Relaxed structures: Pnnm PtGe2(110) on Fm-3m Na2Te(110)

3 cells of PtGe2(110) on 2 of Na2Te(110), with [1-1-1] along [1-1-2]; the film is strained by +0.4% and −1.6% in the plane and +0.5% along its normal. The learned potential PET-MAD placed the film on the substrate, for up to three pairs of terminations. DFT then relaxed up to 6 Å on each side of the interface, with the rest of the substrate held and the rest of the film rigid, and the same atoms of each slab alone.

The interface (36 Ge, 32 Na, 18 Pt and 16 Te atoms), relaxed in r2SCAN+rVV10:
102
Lattice="5.1078 7.2235 0 -5.1078 7.2235 0 0 0 44.8" pbc="T T F"
Na 0.009 1.986 6.845
Te -2.543 3.611 6.782
Na 0.009 5.235 6.849
Na 0.009 9.209 6.845
Te -2.543 10.834 6.782
Na 0.009 12.459 6.849
Te -0.001 0.002 9.223
Te -0.001 7.226 9.223
Na -2.555 5.4 9.287
Na 2.553 5.401 9.287
Na -2.553 9.046 9.29
Na 2.555 9.046 9.29
Na 0 1.806 11.831
Te -2.554 3.612 11.831
Te 2.554 3.612 11.831
Na 0 5.418 11.831
Na 0 9.029 11.831
Na 0 12.641 11.831
Te 0 0 14.385
Na -2.554 5.418 14.385
Na 2.554 5.418 14.385
Te 0 7.223 14.385
Na -2.554 9.029 14.385
Na 2.554 9.029 14.385
Na 0 1.806 16.939
Te -2.554 3.612 16.939
Te 2.554 3.612 16.939
Na 0 5.418 16.939
Na 0 9.029 16.939
Na 0 12.641 16.939
Te 0 0 19.492
Na -2.554 5.418 19.492
Na 2.554 5.418 19.492
Te 0 7.223 19.492
Na -2.554 9.029 19.492
Na 2.554 9.029 19.492
Na -0.008 5.269 21.868
Na -0.021 9.138 21.931
Na 0.014 1.855 22.021
Te 2.543 10.839 22.031
Te -2.54 10.847 22.063
Na 0.023 12.644 22.067
Te -0.073 7.127 24.205
Na 2.441 8.981 24.511
Te 0.003 0.129 24.576
Na 2.623 5.529 24.553
Na -2.518 5.29 24.799
Na -2.493 9.128 24.824
Ge 0.229 10.445 26.059
Ge -0.039 6.848 26.917
Ge 1.799 4.098 26.959
Ge 4.151 7.757 27.278
Ge 2.564 10.35 27.395
Ge 0.878 12.573 27.433
Pt 2.203 6.404 28.087
Pt -0.151 2.817 28.168
Pt 0.636 8.941 28.205
Pt -1.071 11.294 28.23
Pt -1.858 5.487 28.25
Pt -3.764 7.661 28.262
Ge -2.922 9.858 29.133
Ge 0.377 5.074 29.167
Ge -1.333 7.715 29.163
Ge 3.645 5.679 30.083
Ge 2.013 8.04 30.085
Ge 0.366 10.522 30.152
Ge -1.1 2.264 30.459
Ge -2.75 4.72 30.456
Ge -4.551 7.057 30.531
Ge 0.526 5.213 31.598
Ge -1.182 7.64 31.593
Ge -2.885 10.039 31.578
Pt 0.331 1.476 32.42
Pt -1.371 3.884 32.42
Pt 2.884 5.087 32.421
Pt -3.074 6.291 32.42
Pt 1.181 7.495 32.421
Pt -0.521 9.902 32.421
Ge 3.541 7.356 33.211
Ge 1.839 9.764 33.211
Ge 0.136 12.172 33.211
Ge 0.047 3.08 34.383
Ge -1.656 5.488 34.383
Ge -3.358 7.896 34.383
Ge 2.047 4.487 34.716
Ge 0.345 6.895 34.716
Ge -1.358 9.303 34.716
Ge 3.638 7.417 35.667
Ge 1.935 9.825 35.667
Ge 0.233 12.233 35.667
Pt -0.866 2.426 36.644
Pt -2.569 4.834 36.644
Pt 1.747 6.085 36.642
Pt -4.271 7.242 36.644
Pt 0.044 8.493 36.642
Pt -1.658 10.901 36.642
Ge 1.541 2.322 37.329
Ge -0.161 4.73 37.329
Ge -1.864 7.138 37.329
Ge 4.034 5.887 38.063
Ge 2.332 8.295 38.063
Ge 0.629 10.702 38.063

The strained slab of Pnnm PtGe2(110) alone (36 Ge and 18 Pt atoms), relaxed in r2SCAN+rVV10:
54
Lattice="5.1078 7.2235 0 -5.1078 7.2235 0 0 0 25.6" pbc="T T F"
Ge 1.734 4.272 7.238
Ge 0.031 6.68 7.238
Ge -1.671 9.088 7.238
Ge 4.211 7.851 7.842
Ge 2.508 10.259 7.842
Ge 0.806 12.667 7.842
Pt -0.175 2.948 8.584
Pt -1.877 5.356 8.584
Pt 2.303 6.496 8.571
Pt -3.58 7.764 8.584
Pt 0.6 8.904 8.571
Pt -1.102 11.312 8.571
Ge 0.418 5.173 9.575
Ge -1.285 7.581 9.576
Ge -2.988 9.989 9.576
Ge 3.718 5.688 10.507
Ge 2.015 8.096 10.507
Ge 0.313 10.504 10.507
Ge -1.093 2.285 10.849
Ge -2.795 4.693 10.849
Ge -4.498 7.1 10.849
Ge 0.515 5.216 12.01
Ge -1.188 7.624 12.01
Ge -2.89 10.032 12.01
Pt 0.324 1.475 12.803
Pt -1.378 3.883 12.803
Pt 2.877 5.086 12.803
Pt -3.081 6.29 12.803
Pt 1.174 7.494 12.803
Pt -0.529 9.902 12.803
Ge 3.534 7.355 13.593
Ge 1.831 9.763 13.593
Ge 0.129 12.171 13.593
Ge 0.04 3.079 14.766
Ge -1.663 5.487 14.766
Ge -3.365 7.895 14.766
Ge 2.04 4.486 15.098
Ge 0.338 6.894 15.098
Ge -1.365 9.302 15.098
Ge 3.631 7.416 16.05
Ge 1.928 9.824 16.05
Ge 0.226 12.232 16.05
Pt -0.873 2.425 17.026
Pt -2.576 4.833 17.026
Pt 1.74 6.085 17.025
Pt -4.278 7.241 17.026
Pt 0.037 8.492 17.025
Pt -1.665 10.9 17.025
Ge 1.534 2.321 17.711
Ge -0.169 4.729 17.711
Ge -1.871 7.137 17.711
Ge 4.027 5.886 18.445
Ge 2.325 8.294 18.445
Ge 0.622 10.701 18.445
